Relaxed surfaces of Ir3TiNb (I4mm)

Miller indices refer to the conventional cell with roughly a = 2.8 Å, c = 18.7 Å. A slab's termination, or an adsorbate's site, needn't be the most stable one. Unless it was free, the lattice is the bulk crystal's, which may come from another functional.

A (001) slab (3 Ir, 1 Nb and 1 Ti atoms), relaxed in RPBE with the first 2 atoms held:
5
Lattice="2.9184 0 0 0 2.9184 0 0 0 21.9524" pbc="T T F"
Ir 0 0 6.312
Nb 1.459 1.459 8.006
Ir 0 0 9.959
Ti 1.459 1.459 11.772
Ir 0 0 13.277

A (001) slab with H added as an adsorbate (1 H, 15 Ir, 5 Nb and 5 Ti atoms), relaxed in RPBE with the first 10 atoms held:
26
Lattice="2.9184 5.8368 0 -5.8368 2.9184 0 0 0 21.9524" pbc="T T F"
Ir 0 0 6.312
Ir -2.918 2.918 6.312
Ir 0 2.918 6.312
Ir -2.918 5.837 6.312
Ir 0 5.837 6.312
Nb -1.459 1.459 8.006
Nb -4.378 4.378 8.006
Nb -1.459 4.378 8.006
Nb 1.459 4.378 8.006
Nb -1.459 7.296 8.006
Ir -2.913 2.92 9.945
Ir -0.002 2.924 9.945
Ir -2.916 5.831 9.945
Ir -0.005 5.835 9.945
Ir 0 0 10.036
Ti -1.469 1.478 11.746
Ti -4.358 4.387 11.745
Ti 1.44 4.367 11.745
Ti -1.449 7.276 11.744
Ti -1.459 4.377 11.791
Ir -0.002 0.001 13.221
Ir -2.932 2.922 13.267
Ir -0.004 2.907 13.267
Ir -2.915 5.849 13.267
Ir 0.011 5.833 13.267
H -0.007 0.005 14.844

A (001) slab with H added as an adsorbate (1 H, 15 Ir, 5 Nb and 5 Ti atoms), relaxed in RPBE with the first 10 atoms held:
26
Lattice="2.9184 5.8368 0 -5.8368 2.9184 0 0 0 21.9524" pbc="T T F"
Ir 0 0 6.312
Ir -2.918 2.918 6.312
Ir 0 2.918 6.312
Ir -2.918 5.837 6.312
Ir 0 5.837 6.312
Nb -1.459 1.459 8.006
Nb -4.378 4.378 8.006
Nb -1.459 4.378 8.006
Nb 1.459 4.378 8.006
Nb -1.459 7.296 8.006
Ir 0 0 9.958
Ir -2.93 2.921 9.956
Ir 0.01 2.915 9.968
Ir -2.928 5.84 9.968
Ir 0.011 5.834 9.956
Ti -1.451 1.436 11.737
Ti -1.459 4.378 11.696
Ti -1.467 7.319 11.737
Ti -4.376 4.393 11.83
Ti 1.457 4.363 11.83
Ir -2.853 2.909 13.246
Ir -0.065 5.847 13.246
Ir 0 0 13.287
Ir -0.018 2.919 13.362
Ir -2.9 5.836 13.362
H 1.459 2.918 14.38

A (001) slab with H added as an adsorbate (1 H, 15 Ir, 5 Nb and 5 Ti atoms), relaxed in RPBE with the first 15 atoms held:
26
Lattice="2.9184 5.8368 0 -5.8368 2.9184 0 0 0 21.9524" pbc="T T F"
Ir 0 0 6.175
Ir -2.918 2.918 6.175
Ir 0 2.918 6.175
Ir -2.918 5.837 6.175
Ir 0 5.837 6.175
Ti -1.459 1.459 7.681
Ti -4.378 4.378 7.681
Ti -1.459 4.378 7.681
Ti 1.459 4.378 7.681
Ti -1.459 7.296 7.681
Ir 0 0 9.493
Ir -2.918 2.918 9.493
Ir 0 2.918 9.493
Ir -2.918 5.837 9.493
Ir 0 5.837 9.493
Nb 1.431 4.347 11.393
Nb -4.38 4.398 11.449
Nb -1.523 4.379 11.406
Nb -1.418 7.336 11.44
Nb -1.4 1.434 11.495
Ir -0.02 5.778 13.111
Ir -2.902 5.909 13.128
Ir -2.886 2.919 13.155
Ir 0.011 2.973 13.223
Ir -2.888 8.702 13.222
H 0.39 1.458 14.082
